Relaxed structures from a DFT study of gaseous SiMe(OMe)2; name: dimethoxo(methyl)silicon

They can include metastable forms and fragments. An ion may have rearranged or come apart. Learned potentials proposed many of the starting structures.

The neutral form of SiMe(OMe)2 (3 C, 9 H, 2 O and 1 Si atoms, doublet), relaxed in ωB97X-D3(BJ):
15
pbc="F F F"
Si 0.551 -0.701 -0.148
C 2.101 -1.238 0.735
H 1.98 -2.248 1.153
H 2.961 -1.236 0.05
H 2.306 -0.537 1.561
C -2.009 -0.388 0.749
O -0.658 -0.743 0.977
H -2.35 -0.691 -0.257
H -2.153 0.701 0.856
H -2.639 -0.896 1.495
C -0.057 1.619 -1.46
O 0.847 0.822 -0.718
H 0.518 2.347 -2.053
H -0.667 1.013 -2.152
H -0.734 2.175 -0.789

The cation of SiMe(OMe)2 (3 C, 9 H, 2 O and 1 Si atoms, charge +1, singlet), relaxed in ωB97X-D3(BJ):
15
pbc="F F F"
Si 0.638 -0.42 0.159
C 2.112 -1.387 0.583
H 1.856 -2.456 0.639
H 2.908 -1.217 -0.155
H 2.473 -1.071 1.577
C -2.11 -0.43 0.832
O -0.719 -0.824 0.825
H -2.68 -1.277 1.233
H -2.444 -0.203 -0.189
H -2.229 0.444 1.486
C -0.012 1.822 -1.426
O 0.794 0.777 -0.837
H 0.517 2.771 -1.272
H -0.102 1.612 -2.499
H -1.004 1.859 -0.956

The anion of SiMe(OMe)2 (3 C, 9 H, 2 O and 1 Si atoms, charge -1, singlet), relaxed in ωB97X-D3(BJ):
15
pbc="F F F"
Si -0.243 0.335 1.217
C 1.645 -0.109 1.301
H 2.077 -0.368 0.316
H 2.203 0.758 1.697
H 1.81 -0.956 1.994
C -0.299 -1.783 -0.537
O -0.894 -1.145 0.556
H 0.043 -1.064 -1.307
H -1.029 -2.469 -1.012
H 0.581 -2.392 -0.24
C -1.209 1.851 -0.808
O -0.067 1.277 -0.254
H -1.791 1.126 -1.418
H -0.927 2.693 -1.473
H -1.9 2.245 -0.031
